Relaxed crystal structures

SiC (R-3m), relaxed in PBE:
{"group": "R-3m", "cell": {"a": 3.097, "c": 16.027}, "sites": [["Si", "6c", 0, 0, 0.0745], ["C", "6c", 0, 0, 0.4497]]}

SiC (R-3m), relaxed in PBE:
{"group": "R-3m", "cell": {"a": 3.101, "c": 31.185}, "sites": [["Si", "6c", 0, 0, 0.0383], ["Si", "6c", 0, 0, 0.2136], ["C", "6c", 0, 0, 0.2744], ["C", "6c", 0, 0, 0.474]]}

SiC (R3m), relaxed in PBE:
{"group": "R3m", "cell": {"a": 3.1, "c": 38.768}, "sites": [["Si", "3a", 0, 0, 0.0308], ["Si", "3a", 0, 0, 0.4296], ["Si", "3a", 0, 0, 0.1718], ["Si", "3a", 0, 0, 0.5703], ["Si", "3a", 0, 0, 0.9691], ["C", "3a", 0, 0, 0.3807], ["C", "3a", 0, 0, 0.7798], ["C", "3a", 0, 0, 0.8216], ["C", "3a", 0, 0, 0.2207], ["C", "3a", 0, 0, 0.6192]]}

SiC (R-3m), relaxed in PBE:
{"group": "R-3m", "cell": {"a": 3.099, "c": 61.523}, "sites": [["Si", "6c", 0, 0, 0.0194], ["Si", "6c", 0, 0, 0.394], ["Si", "6c", 0, 0, 0.2315], ["Si", "6c", 0, 0, 0.1429], ["C", "6c", 0, 0, 0.3632], ["C", "6c", 0, 0, 0.2624], ["C", "6c", 0, 0, 0.1121], ["C", "6c", 0, 0, 0.4868]]}

SiC (P-6m2), relaxed in PBE:
{"group": "P-6m2", "cell": {"a": 3.094, "c": 15.493}, "sites": [["Si", "2g", 0, 0, 0.0776], ["C", "2h", "1/3", "2/3", 0.119], ["Si", "2h", "1/3", "2/3", 0.2413], ["C", "2i", "2/3", "1/3", 0.282], ["Si", "2i", "2/3", "1/3", 0.4043], ["C", "2g", 0, 0, 0.4472]]}

SiC (P-6m2), relaxed in PBE:
{"group": "P-6m2", "cell": {"a": 3.097, "c": 5.161}, "sites": [["Si", "1a", 0, 0, 0], ["C", "1c", "1/3", "2/3", 0]]}

SiC (R-3m), relaxed in PBE:
{"group": "R-3m", "cell": {"a": 3.099, "c": 76.695}, "sites": [["Si", "6c", 0, 0, 0.0156], ["Si", "6c", 0, 0, 0.2846], ["Si", "6c", 0, 0, 0.415], ["Si", "6c", 0, 0, 0.1146], ["Si", "6c", 0, 0, 0.1858], ["C", "6c", 0, 0, 0.3094], ["C", "6c", 0, 0, 0.3903], ["C", "6c", 0, 0, 0.0899], ["C", "6c", 0, 0, 0.2105], ["C", "6c", 0, 0, 0.4894]]}

SiC (R3m), relaxed in PBE:
{"group": "R3m", "cell": {"a": 3.095, "c": 76.832}, "sites": [["Si", "3a", 0, 0, 0.0156], ["Si", "3a", 0, 0, 0.3819], ["Si", "3a", 0, 0, 0.7482], ["Si", "3a", 0, 0, 0.1144], ["Si", "3a", 0, 0, 0.4807], ["Si", "3a", 0, 0, 0.8469], ["Si", "3a", 0, 0, 0.2132], ["Si", "3a", 0, 0, 0.5794], ["Si", "3a", 0, 0, 0.9456], ["Si", "3a", 0, 0, 0.9844], ["C", "3a", 0, 0, 0.3573], ["C", "3a", 0, 0, 0.7235], ["C", "3a", 0, 0, 0.0898], ["C", "3a", 0, 0, 0.456], ["C", "3a", 0, 0, 0.8223], ["C", "3a", 0, 0, 0.1885], ["C", "3a", 0, 0, 0.5548], ["C", "3a", 0, 0, 0.921], ["C", "3a", 0, 0, 0.2876], ["C", "3a", 0, 0, 0.3089]]}

SiC (R-3m), relaxed in PBE:
{"group": "R-3m", "cell": {"a": 3.099, "c": 77.55}, "sites": [["Si", "6c", 0, 0, 0.0154], ["Si", "6c", 0, 0, 0.2852], ["Si", "6c", 0, 0, 0.4141], ["Si", "6c", 0, 0, 0.1133], ["Si", "6c", 0, 0, 0.4846], ["C", "6c", 0, 0, 0.3096], ["C", "6c", 0, 0, 0.3896], ["C", "6c", 0, 0, 0.0889], ["C", "6c", 0, 0, 0.2116], ["C", "6c", 0, 0, 0.1907]]}

SiC (P3m1), relaxed in PBE:
{"group": "P3m1", "cell": {"a": 3.093, "c": 25.632}, "sites": [["Si", "1a", 0, 0, 0.0468], ["Si", "1b", "1/3", "2/3", 0.1461], ["Si", "1a", 0, 0, 0.2451], ["Si", "1b", "1/3", "2/3", 0.3439], ["Si", "1c", "2/3", "1/3", 0.4426], ["Si", "1a", 0, 0, 0.5413], ["Si", "1b", "1/3", "2/3", 0.64], ["Si", "1c", "2/3", "1/3", 0.7386], ["Si", "1a", 0, 0, 0.8372], ["Si", "1a", 0, 0, 0.9533], ["C", "1b", "1/3", "2/3", 0.0718], ["C", "1a", 0, 0, 0.1709], ["C", "1b", "1/3", "2/3", 0.2699], ["C", "1c", "2/3", "1/3", 0.3686], ["C", "1a", 0, 0, 0.4672], ["C", "1b", "1/3", "2/3", 0.5659], ["C", "1c", "2/3", "1/3", 0.6646], ["C", "1a", 0, 0, 0.7632], ["C", "1b", "1/3", "2/3", 0.863], ["C", "1b", "1/3", "2/3", 0.9267]]}
